Relaxed structures: W(110) on VC(110) (rock salt structure)

The metal film is strained to fit the substrate, and the learned potential PET-MAD placed it. DFT then relaxed the substrate's upper half and the film's two nearest planes, with the rest of the film rigid.

The substrate's slab alone (24 C and 24 V atoms), relaxed in r2SCAN+rVV10:
48
Lattice="2.9262 4.1383 0 -8.7786 4.1383 0 0 0 27.1992" pbc="T T F"
C -2.925 2.072 5.5
C 0.002 2.072 5.5
C -5.851 6.21 5.5
C -2.925 6.21 5.5
V 0.001 0.001 5.727
V -5.851 4.139 5.727
V -2.925 4.139 5.727
V 0.001 4.139 5.727
V -4.388 2.07 6.954
V -1.462 2.07 6.954
V 1.464 2.07 6.954
C -7.315 4.139 6.979
C -4.389 4.139 6.979
C -1.463 4.139 6.979
C 1.464 4.139 6.979
V -4.388 6.209 6.954
V 0 0 8.469
C -2.926 2.069 8.469
C 0 2.069 8.469
V -5.852 4.138 8.469
V -2.926 4.138 8.469
V 0 4.138 8.469
C -5.852 6.207 8.469
C -2.926 6.207 8.469
V -4.389 2.071 9.92
V -1.463 2.071 9.92
V 1.463 2.07 9.92
C -7.315 4.139 9.918
C -4.389 4.139 9.918
C -1.463 4.139 9.918
C 1.463 4.139 9.918
V -4.389 6.209 9.92
C -2.926 2.068 11.415
C 0 2.068 11.415
V -5.852 4.137 11.445
V -2.926 4.137 11.444
V 0 4.137 11.445
V 2.926 4.137 11.444
C -5.853 6.207 11.415
C -2.926 6.207 11.415
V -1.463 2.068 12.665
V 1.463 2.069 12.665
V -4.39 6.207 12.665
V -1.463 6.207 12.665
C -7.316 4.137 12.893
C -4.39 4.137 12.893
C -1.464 4.137 12.893
C 1.463 4.137 12.893

The strained film alone (28 W atoms), relaxed in r2SCAN+rVV10:
28
Lattice="2.9262 4.1383 0 -8.7786 4.1383 0 0 0 27.1992" pbc="T T F"
W 0.368 1.386 15.123
W -1.722 3.16 15.123
W -6.32 3.751 15.123
W 0.786 4.342 15.123
W -3.812 4.933 15.123
W -1.304 6.116 15.123
W -5.902 6.707 15.123
W -1.931 1.682 17.297
W 0.577 2.864 17.297
W -4.021 3.455 17.297
W -1.513 4.638 17.297
W -6.111 5.229 17.297
W -3.603 6.411 17.297
W -5.693 8.185 17.297
W 0.369 1.387 19.559
W -1.721 3.161 19.559
W -6.319 3.752 19.559
W 0.787 4.343 19.559
W -3.811 4.934 19.559
W -1.303 6.117 19.559
W -5.901 6.708 19.559
W -1.93 1.683 21.794
W 0.578 2.865 21.794
W -4.02 3.456 21.794
W -1.512 4.639 21.794
W -6.11 5.23 21.794
W -3.602 6.412 21.794
W -5.692 8.186 21.794
